Relaxed structures from a DFT study of a free-standing (110) film of 4 cation layers cut from rutile (P42/mnm) GeO2; in-plane lattice relaxed, with areas as cut, bare

They can include metastable forms, forms that only their symmetry keeps from distorting, and reference structures, such as a clean host or a free molecule. Many lattices were held, and may come from another functional. Learned potentials proposed many of the starting structures, and made any amorphous part.

A film (8 Ge and 16 O atoms), relaxed in r2SCAN+rVV10 with the lattice free:
24
Lattice="2.8288 0 0 0 6.2918 0 0 0 26" pbc="T T F"
O 2.828 3.154 6.997
Ge 1.413 3.152 8.082
O 1.413 1.173 8.169
O 1.413 5.133 8.17
Ge 2.828 0.007 8.465
O 2.828 3.154 9.449
O 2.828 0.011 10.274
Ge 2.828 3.156 11.303
O 1.413 1.926 11.415
O 1.413 4.387 11.414
Ge 1.413 0.01 11.535
O 2.828 0.011 12.708
O 2.828 3.157 13.292
Ge 1.413 3.156 14.465
O 1.413 1.241 14.586
O 1.413 5.072 14.584
Ge 2.828 0.01 14.697
O 2.828 3.157 15.726
O 2.828 0.008 16.551
Ge 2.828 3.153 17.535
O 1.413 1.987 17.829
O 1.413 4.319 17.832
Ge 1.413 0.006 17.918
O 2.828 0.008 19.003
